Relaxed surfaces of CsSn9Se12S6 (P-3m1)

Miller indices refer to the conventional cell with roughly a = 11.3 Å, c = 8.9 Å. A slab's termination, or an adsorbate's site, needn't be the most stable one. Unless it was free, the lattice is the bulk crystal's, which may come from another functional.

A (01-11) slab (2 Cs, 12 S, 24 Se and 18 Sn atoms), relaxed in r2SCAN+rVV10 with the first 19 atoms held:
56
Lattice="11.3423 0 0 -5.6711 13.2295 0 0 0 28.2441" pbc="T T F"
Cs 0 8.904 11.902
Se -3.769 12.408 12.536
Se 3.769 12.408 12.536
Se 0 12.473 12.531
Sn 0 1.051 12.973
Sn 3.75 1.113 12.963
Sn 7.592 1.113 12.963
S 1.858 2.83 13.344
S 9.484 2.83 13.344
Se 5.671 2.955 13.474
Se -1.93 9.991 14.77
Se 1.93 9.991 14.77
S 5.671 10.075 14.884
Sn -3.842 11.873 15.192
Sn 0 11.873 15.192
Sn 3.842 11.873 15.192
S 0 0.441 15.499
Se 3.741 0.524 15.614
Se 7.601 0.524 15.614
Se 1.958 4.261 8.232
Se 9.385 4.261 8.232
S 5.671 4.291 8.445
S 5.671 7.718 8.584
Se -1.889 7.894 8.725
Se 1.889 7.894 8.725
Sn 0 6.096 8.885
Sn 3.822 6.134 8.959
Sn 7.521 6.134 8.959
Se 0 1.695 10.303
S 3.821 1.813 10.461
S 7.521 1.813 10.461
Sn 1.923 3.499 10.849
Sn 9.419 3.499 10.849
Sn 5.671 3.569 10.855
Se 0 5.363 11.419
Se 3.762 5.436 11.479
Se 7.58 5.436 11.479
Se 0 7.539 16.891
Cs 5.671 3.588 16.985
S 3.831 7.655 17.085
S 7.511 7.655 17.085
Sn -1.9 9.452 17.434
Sn 1.9 9.452 17.434
Sn 5.671 9.488 17.426
Se -3.776 11.337 17.855
Se 0 11.312 17.851
Se 3.776 11.337 17.855
Sn 0 6.975 19.44
Sn 3.76 7.097 19.536
Sn 7.582 7.097 19.536
Se -1.933 5.291 19.853
Se 1.933 5.291 19.853
S -1.837 8.836 19.921
S 1.837 8.836 19.921
Se 5.671 5.372 20.023
Se 5.671 8.985 20.105

A (0001) slab (4 Cs, 24 S, 48 Se and 36 Sn atoms), relaxed in r2SCAN+rVV10:
112
Lattice="11.3423 0 0 0 19.6454 0 0 0 34.1039" pbc="T T F"
Cs 0 0.011 8.307
Se 0 4.357 11.012
Se 1.895 7.649 10.984
Se 5.671 7.607 10.996
Se 9.447 7.649 10.984
Se 3.748 10.944 10.997
Se 7.595 10.944 10.997
Se 5.671 14.193 11.002
Se 3.771 17.475 11.028
Se 7.571 17.475 11.028
Se 1.934 1.12 11.06
Se 9.408 1.12 11.06
Se 0 17.421 11.059
S 5.671 1.126 11.207
S 3.814 4.343 11.185
S 7.528 4.343 11.185
S 0 10.975 11.163
S 1.854 14.183 11.186
S 9.489 14.183 11.186
Sn 5.671 9.83 12.544
Sn 0 0.007 12.647
Sn 3.845 0.001 12.647
Sn 7.498 0.001 12.647
Sn 1.922 3.349 12.633
Sn 9.42 3.349 12.633
Sn 3.768 6.521 12.585
Sn 7.574 6.521 12.585
Sn 0 6.576 12.577
Sn 1.844 9.842 12.577
Sn 9.498 9.842 12.577
Sn 3.752 13.127 12.593
Sn 7.59 13.127 12.593
Sn 1.927 16.314 12.639
Sn 9.415 16.314 12.639
Sn 5.671 16.357 12.607
Sn 5.671 3.285 12.666
Sn 0 13.099 12.652
S 1.867 5.504 14.036
S 9.476 5.504 14.036
S 0 8.724 14.016
S 3.812 15.278 14.054
S 7.53 15.278 14.054
S 5.671 18.511 14.074
Se 0 2.247 14.204
Se 3.767 2.187 14.244
Se 7.576 2.187 14.244
Se 5.671 5.488 14.221
Se 3.749 8.726 14.154
Se 7.593 8.726 14.154
Se 1.902 12 14.218
Se 5.671 12.037 14.164
Se 9.44 12 14.218
Se 0 15.292 14.239
Se 1.932 18.53 14.213
Se 9.411 18.53 14.213
Cs 5.671 9.801 17.025
Cs 0 0.022 17.079
Se 0 4.335 19.883
Se 1.904 7.636 19.86
Se 5.671 7.575 19.9
Se 9.438 7.636 19.86
Se 3.739 10.938 19.891
Se 7.603 10.938 19.891
Se 5.671 14.176 19.865
Se 0 17.431 19.94
Se 3.769 17.468 19.886
Se 7.573 17.468 19.886
Se 1.922 1.097 19.95
Se 9.42 1.097 19.95
S 0 10.957 20.03
S 1.859 14.19 20.05
S 9.483 14.19 20.05
S 5.671 1.098 20.088
S 3.804 4.319 20.068
S 7.538 4.319 20.068
Sn 0 6.537 21.438
Sn 5.671 3.247 21.527
Sn 1.903 3.302 21.519
Sn 9.439 3.302 21.519
Sn 3.749 6.474 21.471
Sn 7.593 6.474 21.471
Sn 1.826 9.822 21.456
Sn 5.671 9.816 21.457
Sn 9.516 9.822 21.456
Sn 0 13.111 21.497
Sn 3.744 13.154 21.465
Sn 7.598 13.154 21.465
Sn 1.919 16.341 21.511
Sn 9.423 16.341 21.511
Sn 5.671 16.369 21.452
Sn 3.827 19.626 21.527
Sn 7.515 19.626 21.527
Sn 0 19.639 21.559
S 1.857 5.479 22.919
S 9.485 5.479 22.919
S 0 8.696 22.896
S 3.818 15.285 22.917
S 7.525 15.285 22.917
S 5.671 18.493 22.941
Se 3.737 8.703 23.044
Se 7.605 8.703 23.044
Se 5.671 12.047 23.045
Se 0 2.216 23.108
Se 3.776 2.174 23.12
Se 7.566 2.174 23.12
Se 5.671 5.466 23.092
Se 1.9 11.993 23.076
Se 9.442 11.993 23.076
Se 0 15.275 23.102
Se 1.924 18.524 23.107
Se 9.419 18.524 23.107
Cs 5.671 9.811 25.797

A (10-10) slab (2 Cs, 12 S, 24 Se and 18 Sn atoms), relaxed in r2SCAN+rVV10 with the first 29 atoms held:
56
Lattice="8.8619 0 0 0 11.3423 0 0 0 34.978" pbc="T T F"
Sn 8.827 0 12.593
Sn 0 3.75 12.646
Sn 0 7.592 12.646
S 1.433 1.858 13.666
Se 1.613 5.671 13.671
S 1.433 9.484 13.666
Se 7.249 0 14.789
S 7.429 3.813 14.794
S 7.429 7.529 14.794
Sn 0 1.921 15.814
Sn 0 9.421 15.814
Sn 0.034 5.671 15.867
Se 1.573 0 16.913
Se 1.613 3.769 16.965
Se 1.613 7.573 16.965
Se 7.289 1.93 18.027
S 7.429 5.671 18.013
Se 7.289 9.413 18.027
Sn 0 0 19.141
Cs 4.431 0 19.141
Sn 0 3.842 19.141
Sn 0 7.5 19.141
Se 1.573 1.93 20.255
S 1.433 5.671 20.27
Se 1.573 9.413 20.255
Se 7.249 3.769 21.317
Se 7.249 7.573 21.317
Se 7.289 0 21.37
Sn 8.827 5.671 22.416
S 7.755 0 7.947
Se 7.56 3.776 7.906
Se 7.56 7.567 7.906
Cs 4.496 5.671 9.216
Sn 8.551 1.836 9.388
Sn 8.621 5.671 9.37
Sn 8.551 9.507 9.388
Se 1.494 3.722 10.322
Se 1.494 7.62 10.322
S 1.3 0 10.436
Se 7.134 1.911 11.584
Se 7.209 5.671 11.591
Se 7.134 9.432 11.584
Sn 8.853 1.92 22.458
Sn 8.853 9.422 22.458
S 1.488 3.807 23.433
S 1.488 7.535 23.433
Se 1.665 0 23.472
S 7.469 1.874 24.569
S 7.469 9.468 24.569
Se 7.309 5.671 24.69
Sn 0.149 0 25.609
Sn 0.213 3.787 25.602
Sn 0.213 7.555 25.602
Se 1.338 5.671 26.966
Se 0.99 1.899 27.159
Se 0.99 9.443 27.159

A (10-11) slab (2 Cs, 12 S, 24 Se and 18 Sn atoms), relaxed in r2SCAN+rVV10 with the first 31 atoms held:
56
Lattice="11.3423 0 0 5.6711 13.2295 0 0 0 32.5698" pbc="T T F"
S 5.671 6.058 13.3
Se 9.413 6.163 13.394
Se 13.272 6.163 13.394
Sn 5.671 3.482 13.648
Sn 1.921 3.466 13.709
Sn 9.421 3.466 13.709
Se 5.671 0.794 13.947
S 1.858 0.911 14.084
S 9.484 0.911 14.084
Cs 11.342 8.904 14.77
S 3.813 3.668 15.456
S 7.529 3.668 15.456
Se 11.342 3.786 15.593
Sn 3.75 1.113 15.831
Sn 7.592 1.113 15.831
Sn 11.342 1.097 15.892
Se 9.413 11.646 16.145
Se 13.272 11.646 16.145
S 5.671 11.751 16.24
Se 5.671 1.351 17.735
Se 1.902 1.339 17.8
Se 9.44 1.339 17.8
Sn 7.5 11.873 18.06
Sn 11.342 11.873 18.06
Sn 15.184 11.873 18.06
Se 7.573 9.176 18.32
Se 15.111 9.176 18.32
Se 11.342 9.164 18.384
S 5.671 11.994 19.88
Se 9.413 12.099 19.974
Se 13.272 12.099 19.974
Cs 11.342 3.563 8.253
Se 9.439 6.283 9.649
Se 13.246 6.283 9.649
S 5.671 6.264 9.786
Sn 3.847 5.786 11.391
Sn 7.495 5.786 11.391
Sn 11.342 5.856 11.437
Se 3.762 3.173 11.711
Se 7.581 3.173 11.711
Se 11.342 3.211 11.758
Sn 5.671 9.404 20.211
Sn 9.421 9.43 20.274
Sn 13.263 9.43 20.274
Se 5.671 6.694 20.556
S 9.466 6.918 20.598
S 13.219 6.918 20.598
S 7.521 9.641 22.034
S 15.164 9.641 22.034
Se 11.342 9.737 22.203
Sn 11.342 7.132 22.441
Sn 3.787 7.166 22.487
Sn 7.556 7.166 22.487
Se 9.445 6.496 24.088
Se 13.24 6.496 24.088
Se 5.671 6.855 24.225

A (10-10) slab (2 Cs, 12 S, 24 Se and 18 Sn atoms), relaxed in r2SCAN+rVV10:
56
Lattice="8.8619 0 0 0 11.3423 0 0 0 34.9067" pbc="T T F"
Se 7.994 5.671 7.732
S 7.908 1.843 7.936
S 7.908 9.499 7.936
Sn 8.783 0 9.318
Sn 8.81 3.726 9.26
Sn 8.81 7.616 9.26
Se 1.639 5.671 10.349
Se 1.657 1.879 10.359
Se 1.657 9.463 10.359
S 7.437 0 11.445
Se 7.315 3.753 11.417
Se 7.315 7.589 11.417
Sn 0.064 1.83 12.549
Sn 0.078 5.671 12.547
Sn 0.064 9.513 12.549
Cs 4.462 5.671 12.592
S 1.479 0 13.666
Se 1.621 3.734 13.661
Se 1.621 7.609 13.661
Se 7.279 1.911 14.688
Se 7.331 5.671 14.743
Se 7.279 9.431 14.688
Sn 8.844 0 15.819
Sn 0.025 3.75 15.877
Sn 0.025 7.592 15.877
S 1.445 1.856 16.907
Se 1.635 5.671 16.914
S 1.445 9.486 16.907
Se 7.227 0 17.993
S 7.417 3.815 18
S 7.417 7.527 18
Sn 8.837 1.921 19.029
Sn 8.837 9.421 19.029
Sn 0.018 5.671 19.088
Se 1.531 0 20.164
Se 1.583 3.76 20.219
Se 1.583 7.582 20.219
Se 7.241 1.938 21.246
S 7.383 5.671 21.241
Se 7.241 9.405 21.246
Cs 4.399 0 22.315
Sn 8.784 0 22.36
Sn 8.798 3.841 22.358
Sn 8.798 7.501 22.358
Se 1.547 1.918 23.49
S 1.425 5.671 23.462
Se 1.547 9.424 23.49
Se 7.205 3.792 24.547
Se 7.205 7.55 24.547
Se 7.223 0 24.557
Sn 0.052 1.945 25.646
Sn 0.079 5.671 25.588
Sn 0.052 9.397 25.646
S 0.953 3.828 26.971
S 0.953 7.515 26.971
Se 0.867 0 27.175

A (02-21) slab (3 Cs, 18 S, 36 Se and 27 Sn atoms), relaxed in r2SCAN+rVV10 with the first 28 atoms held:
84
Lattice="11.3423 0 0 -5.6711 20.2638 0 0 0 28.3719" pbc="T T F"
S 3.813 11.111 12.486
S 7.529 11.111 12.486
Se 0 11.272 12.569
Sn 5.671 9.308 12.713
Sn -1.921 9.364 12.683
Sn 1.921 9.364 12.683
Se 3.769 7.395 12.908
Se 7.573 7.395 12.908
Se 0 7.455 12.882
Cs 0 3.876 13.446
Se 0 0.296 14.009
Se 3.769 0.356 13.983
Se 7.573 0.356 13.983
Sn -3.75 18.651 14.208
Sn 0 18.707 14.178
Sn 3.75 18.651 14.208
Se 5.671 16.743 14.322
S -1.858 16.904 14.405
S 1.858 16.904 14.405
S 5.671 9.551 15.301
Se -1.93 9.667 15.382
Se 1.93 9.667 15.382
Sn 0 7.751 15.593
Sn 3.842 7.751 15.593
Sn 7.5 7.751 15.593
Se 1.93 5.835 15.805
Se 9.413 5.835 15.805
S 5.671 5.951 15.886
Se 0 3.055 7.51
S 3.819 3.047 7.728
S 7.523 3.047 7.728
Sn 1.943 1.605 8.462
Sn 5.671 1.632 8.532
Sn 9.4 1.605 8.462
Se 5.671 19.844 8.603
Se -1.869 19.863 8.609
Se 1.869 19.863 8.609
Se -1.917 12.467 9.023
Se 1.917 12.467 9.023
Se 5.671 12.539 9.179
Cs 5.671 16.094 9.349
Se 5.671 8.978 9.98
Sn 3.763 10.937 9.975
Sn 7.579 10.937 9.975
Sn 0 10.971 9.961
S -1.864 9.098 10.148
S 1.864 9.098 10.148
S 5.671 1.797 11.047
Se 1.921 1.908 11.071
Se 9.421 1.908 11.071
Sn -1.829 20.224 11.299
Sn 1.829 20.224 11.299
Sn 5.671 20.196 11.283
Se -3.727 18.31 11.507
Se 3.727 18.31 11.507
S 0 18.444 11.582
S -3.814 18.849 16.786
S 3.814 18.849 16.786
Se 0 19.007 16.893
Sn -1.923 17.121 16.985
Sn 1.923 17.121 16.985
Sn 5.671 17.062 16.982
Se -3.762 15.09 17.065
Se 3.762 15.09 17.065
Se 0 15.17 17.105
Cs 0 11.657 18.008
Se 0 8.081 18.287
Se 3.784 8.134 18.28
Se 7.559 8.134 18.28
Sn 1.944 6.088 18.431
Sn 5.671 6.128 18.398
Sn 9.398 6.088 18.431
S 3.831 4.677 19.175
S 7.511 4.677 19.175
Se 0 4.591 19.313
S 5.671 17.226 19.502
Sn -3.824 15.328 19.668
Sn 3.824 15.328 19.668
Sn 0 15.388 19.733
Se -1.956 17.327 19.71
Se 1.956 17.327 19.71
Se -1.892 13.763 20.518
Se 1.892 13.763 20.518
S 5.671 13.977 20.58

A (03-32) slab (4 Cs, 24 S, 48 Se and 36 Sn atoms), relaxed in r2SCAN+rVV10 with the first 56 atoms held:
112
Lattice="11.3423 0 0 0 33.0567 0 0 0 24.4675" pbc="T T F"
Se 3.769 7.123 10.842
Se 7.573 7.123 10.842
Se 0 7.186 10.823
Se 0 29.173 10.825
Cs 0 3.564 10.917
Sn 5.671 9.045 10.897
Sn 1.921 9.104 10.875
Sn 9.421 9.104 10.875
S 3.813 10.863 10.906
S 7.529 10.863 10.906
Se 3.741 18.164 10.878
Se 7.601 18.164 10.878
Sn 1.829 20.092 10.917
Sn 5.671 20.092 10.917
Sn 9.513 20.092 10.917
S 0 21.915 10.861
S 3.813 29.321 10.928
S 7.529 29.321 10.928
Sn 5.671 31.139 10.938
Se 3.769 0.004 10.993
Se 7.573 0.004 10.993
Se 0 11.011 11.009
S 0 18.269 10.973
Se 3.741 22.019 10.956
Se 7.601 22.019 10.956
Sn 1.921 31.079 10.96
Sn 9.421 31.079 10.96
Se 0 32.998 11.011
Se 1.93 5.2 13.511
Se 9.413 5.2 13.511
S 5.671 8.95 13.494
Se 5.671 16.208 13.458
Se 1.902 27.215 13.475
Se 9.44 27.215 13.475
Se 5.671 27.278 13.457
Sn 0 29.137 13.53
Sn 3.75 29.196 13.508
Sn 7.592 29.196 13.508
S 1.858 30.955 13.539
S 9.484 30.955 13.539
S 5.671 5.304 13.607
Sn 0 7.127 13.55
Sn 3.842 7.127 13.55
Sn 7.5 7.127 13.55
Se 1.93 9.055 13.589
Se 9.413 9.055 13.589
S 1.858 16.356 13.562
S 9.484 16.356 13.562
Sn 3.75 18.115 13.593
Sn 7.592 18.115 13.593
Sn 0 18.174 13.571
Se 5.671 20.033 13.644
Se 1.902 20.096 13.626
Se 9.44 20.096 13.626
Cs 5.671 23.656 13.55
Se 5.671 31.103 13.642
S 5.671 1.428 7.587
Se 1.917 12.667 7.649
Se 9.425 12.667 7.649
Se 5.671 23.65 7.598
Se 1.9 1.719 7.826
Se 9.442 1.719 7.826
Se 5.671 12.722 7.822
S 1.85 23.584 7.758
S 9.493 23.584 7.758
Se 5.671 9.082 8.14
Se 1.876 20.041 8.204
Se 5.671 20.043 8.217
Se 9.466 20.041 8.204
Se 1.933 31.115 8.197
Se 9.41 31.115 8.197
S 1.865 9.176 8.325
S 9.477 9.176 8.325
Sn 0 22.063 8.346
Sn 3.728 22.068 8.311
Sn 7.614 22.068 8.311
Sn 0 0.021 8.37
Sn 3.819 0.005 8.377
Sn 7.523 0.005 8.377
Sn 3.763 11.025 8.395
Sn 7.579 11.025 8.395
Sn 0 11.058 8.381
Cs 5.671 16.231 8.441
S 5.671 31.16 8.405
Cs 0 10.989 16.026
Sn 5.671 5.156 16.122
Sn 1.908 16.194 16.072
Sn 5.671 16.161 16.087
Sn 9.435 16.194 16.072
S 3.806 18.044 16.142
S 7.536 18.044 16.142
Sn 1.852 27.214 16.091
Sn 5.671 27.198 16.098
Sn 9.49 27.214 16.091
S 0 29.116 16.062
Sn 1.943 5.151 16.156
Sn 9.399 5.151 16.156
Se 0 7.176 16.251
Se 3.795 7.178 16.263
Se 7.547 7.178 16.263
Se 0 18.137 16.328
Se 3.738 29.161 16.271
Se 7.604 29.161 16.271
Se 0 14.498 16.645
Se 3.771 25.5 16.642
Se 7.572 25.5 16.642
S 3.822 3.635 16.709
S 7.521 3.635 16.709
Se 3.754 14.552 16.818
Se 7.588 14.552 16.818
Se 0 3.569 16.87
S 0 25.791 16.88

A (03-31) slab (4 Cs, 24 S, 48 Se and 36 Sn atoms), relaxed in r2SCAN+rVV10 with the first 29 atoms held:
112
Lattice="11.3423 0 0 -5.6711 28.3424 0 0 0 29.7372" pbc="T T F"
Cs 0 12.469 13.359
S 5.671 18.36 14.333
Se 3.769 9.072 14.424
Se 7.573 9.072 14.424
Se -1.93 18.487 14.395
Se 1.93 18.487 14.395
S -3.813 27.788 14.385
S 3.813 27.788 14.385
Se 0 27.96 14.443
Se 0 9.016 14.459
Sn -1.921 26.091 14.845
Sn 1.921 26.091 14.845
Sn 1.921 7.16 14.944
Sn 5.671 7.21 14.907
Sn 9.421 7.16 14.944
Sn 0 16.625 14.895
Sn 3.842 16.625 14.895
Sn 7.5 16.625 14.895
Sn 5.671 26.041 14.883
Se 0 5.291 15.347
Se 0 24.234 15.331
S 3.813 5.462 15.405
S 7.529 5.462 15.405
Se -1.93 14.763 15.395
Se 1.93 14.763 15.395
Se -3.769 24.179 15.366
Se 3.769 24.179 15.366
S 5.671 14.89 15.457
Cs 0 20.782 16.43
Se 0 10.878 7.676
S 5.671 1.394 7.834
Se 1.892 1.61 7.856
Se 9.45 1.61 7.856
S 3.833 10.834 7.853
S 7.51 10.834 7.853
Sn 1.944 9.549 8.795
Sn 9.398 9.549 8.795
Sn 0 0.127 8.885
Sn 3.824 0.198 8.941
Sn 7.518 0.198 8.941
Sn 5.671 9.531 8.857
Se 3.788 7.545 9.218
Se 7.554 7.545 9.218
Se 0 7.588 9.199
Se -3.714 26.558 9.207
Se 3.714 26.558 9.207
S 0 26.691 9.397
Cs 0 4.083 9.988
Se 0 19.165 10.719
S 3.834 19.098 10.87
S 7.508 19.098 10.87
S 5.671 10.047 11.319
Se -1.933 10.188 11.339
Se 1.933 10.188 11.339
Se 0 0.75 11.447
Se 3.763 0.834 11.477
Se 7.58 0.834 11.477
Sn 0 8.27 11.822
Sn 3.838 8.265 11.825
Sn 7.505 8.265 11.825
Sn -1.944 17.832 11.831
Sn 1.944 17.832 11.831
Sn 5.671 17.79 11.872
Sn -3.749 27.183 11.868
Sn 0 27.241 11.862
Sn 3.749 27.183 11.868
Se 5.671 25.332 12.245
Se 1.927 6.408 12.327
Se 9.416 6.408 12.327
Se 3.781 15.814 12.332
Se 7.562 15.814 12.332
Se 0 15.868 12.315
S -1.857 25.505 12.328
S 1.857 25.505 12.328
S 5.671 6.54 12.395
S 1.861 7.807 17.411
S 9.481 7.807 17.411
S 5.671 26.696 17.408
Se 0 17.383 17.475
Se 3.781 17.437 17.458
Se 7.561 17.437 17.458
Se -1.944 26.84 17.462
Se 1.944 26.84 17.462
Se 5.671 7.953 17.553
Sn 0 5.983 17.878
Sn 3.762 6.017 17.861
Sn 7.581 6.017 17.861
Sn 5.671 15.461 17.917
Sn -1.944 15.419 17.959
Sn 1.944 15.419 17.959
Sn -3.842 24.98 17.959
Sn 0 25.011 17.97
Sn 3.842 24.98 17.959
Se -1.92 23.091 18.482
Se 1.92 23.091 18.482
S 5.671 23.205 18.49
Se 5.671 4.559 18.892
S 3.834 14.154 18.92
S 7.508 14.154 18.92
Se 1.916 4.645 19.03
Se 9.426 4.645 19.03
Se 0 14.085 19.071
Cs 5.671 1.02 19.255
Se -3.803 25.751 20.562
Se 0 25.771 20.563
Se 3.803 25.751 20.562
Sn 5.671 23.755 20.95
Sn -1.942 23.794 21.014
Sn 1.942 23.794 21.014
S -3.819 22.48 21.958
S 3.819 22.48 21.958
Se 0 22.507 22.18

A (01-12) slab (3 Cs, 18 S, 36 Se and 27 Sn atoms), relaxed in r2SCAN+rVV10 with the first 32 atoms held:
84
Lattice="11.3423 0 0 0 21.5517 0 0 0 29.4732" pbc="T T F"
S 0 14.624 12.363
S 1.858 20.793 12.724
S 9.484 20.793 12.724
Se 5.671 20.872 12.886
Cs 0 5.466 13.205
Sn 1.829 16.242 13.205
Sn 5.671 16.242 13.205
Sn 9.513 16.242 13.205
Se 5.671 11.611 13.524
S 1.858 11.69 13.687
S 9.484 11.69 13.687
S 0 17.86 14.047
Se 3.741 17.904 14.181
Se 7.601 17.904 14.181
Sn 3.75 13.209 14.573
Sn 7.592 13.209 14.573
Sn 0 13.271 14.583
Se 3.769 8.608 14.879
Se 7.573 8.608 14.879
Se 0 8.672 14.894
Se 1.902 14.922 15.57
Se 5.671 14.858 15.556
Se 9.44 14.922 15.57
Sn 1.921 10.321 15.876
Sn 5.671 10.258 15.866
Sn 9.421 10.321 15.876
Se 1.93 5.625 16.268
Se 9.413 5.625 16.268
S 5.671 5.67 16.402
S 3.813 11.84 16.763
S 7.529 11.84 16.763
Se 0 11.918 16.925
Se 1.958 2.158 8.293
Se 9.384 2.158 8.293
S 5.671 2.102 8.521
Sn 0 3.698 9.478
Se 0 20.643 9.483
Sn 3.823 3.704 9.56
Sn 7.52 3.704 9.56
S 5.671 5.327 9.664
S 3.812 20.695 9.664
S 7.53 20.695 9.664
Se 1.891 5.454 9.873
Se 9.452 5.454 9.873
Sn 1.928 0.631 10.557
Sn 9.414 0.631 10.557
Sn 5.671 0.673 10.599
Se 1.888 17.58 10.835
Se 5.671 17.619 10.848
Se 9.454 17.58 10.835
Se 0 2.229 11.664
Se 3.76 2.282 11.748
Se 7.582 2.282 11.748
Sn 0 19.22 11.827
Sn 3.759 19.251 11.828
Sn 7.583 19.251 11.828
Se 3.749 14.598 12.232
Se 7.593 14.598 12.232
Sn 3.845 7.293 17.245
Sn 7.497 7.293 17.245
Cs 5.671 18.28 17.213
Sn 0 7.306 17.253
Se 0 2.633 17.462
S 3.813 2.713 17.636
S 7.529 2.713 17.636
S 5.671 8.905 18.101
Se 1.95 8.963 18.253
Se 9.393 8.963 18.253
Sn 1.922 4.251 18.585
Sn 5.671 4.295 18.599
Sn 9.42 4.251 18.585
Se 5.671 21.096 19.364
Se 1.914 21.055 19.549
Se 9.428 21.055 19.549
Se 0 5.854 19.611
Se 3.776 5.91 19.618
Se 7.566 5.91 19.618
Sn 0 1.27 19.689
Sn 3.761 1.3 19.703
Sn 7.581 1.3 19.703
S 1.859 2.849 20.72
S 9.483 2.849 20.72
Se 5.671 2.827 20.934
Cs 0 9.031 21.191

A (21-30) slab (5 Cs, 30 S, 60 Se and 45 Sn atoms), relaxed in r2SCAN+rVV10:
140
Lattice="8.8619 0 0 0 30.0088 0 0 0 34.5993" pbc="T T F"
Se 7.363 0.699 7.949
S 7.756 10.693 8
Se 6.749 20.806 8.05
S 0.004 16.721 8.482
Se 0.965 6.622 8.641
S 0.396 26.543 8.837
Sn 7.933 18.812 9.011
Sn 8.253 28.652 9.126
Sn 0 8.871 9.166
Se 7.051 4.221 9.302
Se 6.16 14.215 9.567
Se 6.4 24.241 9.622
Cs 4.188 2.037 9.784
Sn 7.823 12.313 9.851
Sn 8.278 2.129 10.059
Sn 7.786 22.158 10.079
Se 0.882 20.245 10.189
Se 0.984 13.79 10.308
Se 1.153 0.031 10.402
Se 1.646 10.106 10.611
Sn 8.07 15.742 10.721
S 7.242 7.981 10.83
Sn 8.577 5.795 10.913
S 6.692 18.01 10.989
Sn 8.098 25.682 10.993
Se 6.582 27.994 10.98
S 0.749 23.634 11.289
Se 1.253 3.573 11.364
Se 7.041 11.178 12.018
Se 6.885 1.401 12.15
S 6.862 21.335 12.244
Se 1.173 17.136 12.389
Sn 8.466 19.267 12.431
Sn 0.062 9.232 12.527
Cs 3.947 13.114 12.542
S 0.922 27.093 12.597
Sn 8.453 29.248 12.612
S 1.266 6.982 12.72
Se 7.082 5.008 13.136
Se 7.056 15.083 13.15
Se 6.865 25.023 13.366
Sn 0.024 12.887 13.459
Sn 8.527 22.885 13.533
Sn 8.635 2.925 13.708
Se 1.329 20.767 13.841
Se 1.333 0.73 13.978
Se 1.702 10.471 14.154
Se 7.221 8.595 14.501
S 7.254 18.536 14.543
Sn 8.784 16.412 14.696
S 7.148 28.606 14.679
Sn 8.727 6.401 14.806
Sn 8.618 26.464 14.808
Se 1.396 24.327 15.041
S 1.285 4.275 15.224
Se 1.693 14.512 15.288
S 7.273 2.128 15.735
Se 7.376 12.167 15.671
Se 7.186 22.077 15.746
Sn 8.812 19.926 16.034
Sn 0.049 9.986 16.134
Sn 8.729 0.041 16.196
S 1.433 17.877 16.31
Se 1.479 27.87 16.341
S 1.373 7.752 16.443
Se 7.15 5.69 16.874
Se 7.325 15.689 16.903
Se 7.237 25.761 17.02
Sn 0.13 13.578 17.25
Sn 8.732 3.57 17.35
Sn 0 23.578 17.3
Cs 4.431 23.578 17.3
Se 1.625 21.395 17.579
Se 1.537 1.459 17.696
Se 1.712 11.458 17.725
S 7.489 9.395 18.156
Se 7.383 19.287 18.258
S 7.429 29.28 18.29
Sn 0.133 17.107 18.404
Sn 8.813 7.161 18.465
Sn 0.05 27.231 18.565
Se 1.486 4.981 18.929
S 1.589 15.02 18.865
Se 1.676 25.08 18.853
Se 7.168 2.636 19.311
S 7.577 12.873 19.375
Se 7.466 22.83 19.559
Sn 0.135 10.746 19.793
Sn 0.243 20.693 19.791
Sn 0.078 0.736 19.903
S 1.714 18.551 19.92
Se 1.641 8.553 20.098
S 1.608 28.621 20.056
Se 7.16 6.677 20.446
Se 7.529 16.418 20.621
Se 7.533 26.39 20.758
Sn 0.227 14.223 20.891
Sn 8.838 4.261 21.14
Sn 0.335 24.272 21.066
Se 1.997 22.134 21.233
Se 1.806 2.065 21.449
Se 1.78 12.14 21.463
S 7.596 10.165 21.88
Sn 0.409 17.909 21.987
S 7.94 20.063 22.002
Cs 4.915 4.034 22.058
Sn 8.8 7.916 22.072
Se 7.689 0.012 22.21
Sn 0.396 27.89 22.169
Se 1.977 15.747 22.45
S 1.999 25.822 22.355
Se 1.821 5.97 22.581
Se 7.609 13.574 23.235
S 8.113 23.523 23.31
Se 2.28 19.163 23.619
Sn 0.764 21.475 23.607
S 2.17 29.147 23.61
Sn 0.285 11.353 23.686
S 1.62 9.167 23.77
Sn 0.792 1.406 23.878
Se 7.216 7.042 23.988
Se 7.709 17.117 24.197
Se 7.878 3.357 24.292
Se 7.979 26.912 24.41
Sn 0.584 15.019 24.541
Sn 1.075 24.999 24.52
Sn 1.039 4.835 24.749
Cs 4.674 15.111 24.816
Se 2.702 2.932 25.032
Se 2.462 22.915 24.977
Se 1.811 12.927 25.298
Sn 0 8.276 25.433
Sn 0.609 18.505 25.473
Sn 0.928 28.345 25.589
S 8.465 20.614 25.762
Se 7.897 10.526 25.958
S 8.858 0.427 26.117
Se 2.113 26.351 26.55
S 1.106 6.454 26.599
Se 1.498 16.449 26.65
